Relaxed point defects in GdGaO3 (Pnma)

Each is one defect in a periodic cell, named by the atoms that it adds and removes. Nearby atoms may have rearranged, and its site needn't be the most stable one. Unless it was free, the lattice is the bulk crystal's, which may come from another functional.

One O vacancy (Ga16Gd16O47), relaxed in r2SCAN:
79
Lattice="0 0 10.6446 -5.5389 7.6139 5.3223 0 -15.2277 -10.6446" pbc="T T T"
O -1.665 -11.028 -6.388
O -0.164 -13.324 -5.838
Gd -3.097 -9.5 -5.37
Ga -0.01 -11.426 -5.319
O -3.899 -7.212 -4.271
O -1.12 -11.795 -3.728
O -1.093 -7.228 -3.733
O -2.626 -9.472 -3.141
Gd -5.225 -5.71 -2.763
Ga -2.769 -11.403 -2.66
Gd -0.352 -9.491 -2.584
Ga -2.761 -7.465 -2.631
Ga -2.761 -3.956 -2.631
O -4.439 -7.951 -1.589
O -4.439 -3.469 -1.589
O -1.658 -11.019 -1.069
O -1.658 -7.948 -1.043
O -1.658 -3.473 -1.043
O -0.18 -13.324 -0.531
O -0.145 -5.71 -0.511
Gd -3.106 -9.492 -0.1
Gd -3.106 -1.928 -0.1
Ga -0.008 -11.419 -0.018
Gd -2.411 -5.71 0.117
O -5.381 -1.907 0.509
O -3.881 -7.224 1.064
O -3.881 -4.197 1.064
O -3.878 0.379 1.064
O -1.114 -11.805 1.59
O -1.114 -7.216 1.595
O -1.114 -4.205 1.595
O -1.114 0.384 1.59
O -2.598 -9.513 2.129
O -2.598 -1.908 2.129
Gd -5.208 -5.71 2.573
Gd -5.178 1.903 2.576
Ga -2.77 -11.408 2.661
Gd -0.327 -9.534 2.741
Ga -2.774 -7.623 2.665
Ga -2.774 -3.798 2.665
Gd -0.327 -1.887 2.741
Ga -2.77 -0.012 2.661
O -2.935 -5.71 3.171
O -2.914 1.903 3.17
O -4.43 -8.007 3.718
O -4.43 -3.414 3.718
O -4.427 -0.378 3.724
O -4.427 4.185 3.724
O -1.657 -7.993 4.258
O -1.657 -3.428 4.258
O -1.665 -0.393 4.257
O -0.142 -5.71 4.803
Gd -3.097 -1.921 5.274
Ga -5.525 0.002 5.328
Ga -0.01 0.005 5.326
Ga -5.525 3.805 5.328
Gd -2.426 -5.71 5.392
Gd -2.441 1.903 5.401
O -5.381 -1.902 5.834
O -5.381 5.709 5.834
O -3.899 -4.209 6.374
O -3.877 0.374 6.392
O -3.877 3.433 6.392
O -1.093 -4.193 6.912
O -1.12 0.374 6.916
O -2.626 -1.948 7.504
Gd -5.196 1.903 7.904
Ga -2.769 -0.018 7.985
Gd -0.352 -1.93 8.06
O -2.924 1.903 8.493
O -4.426 -0.393 9.047
O -4.426 4.2 9.047
O -1.658 -0.401 9.576
Ga -5.528 -0.002 10.637
Ga -0.008 -0.001 10.627
Ga -5.528 3.809 10.637
Gd -2.444 1.903 10.723
O -5.381 5.714 11.153
O -3.878 3.428 11.709
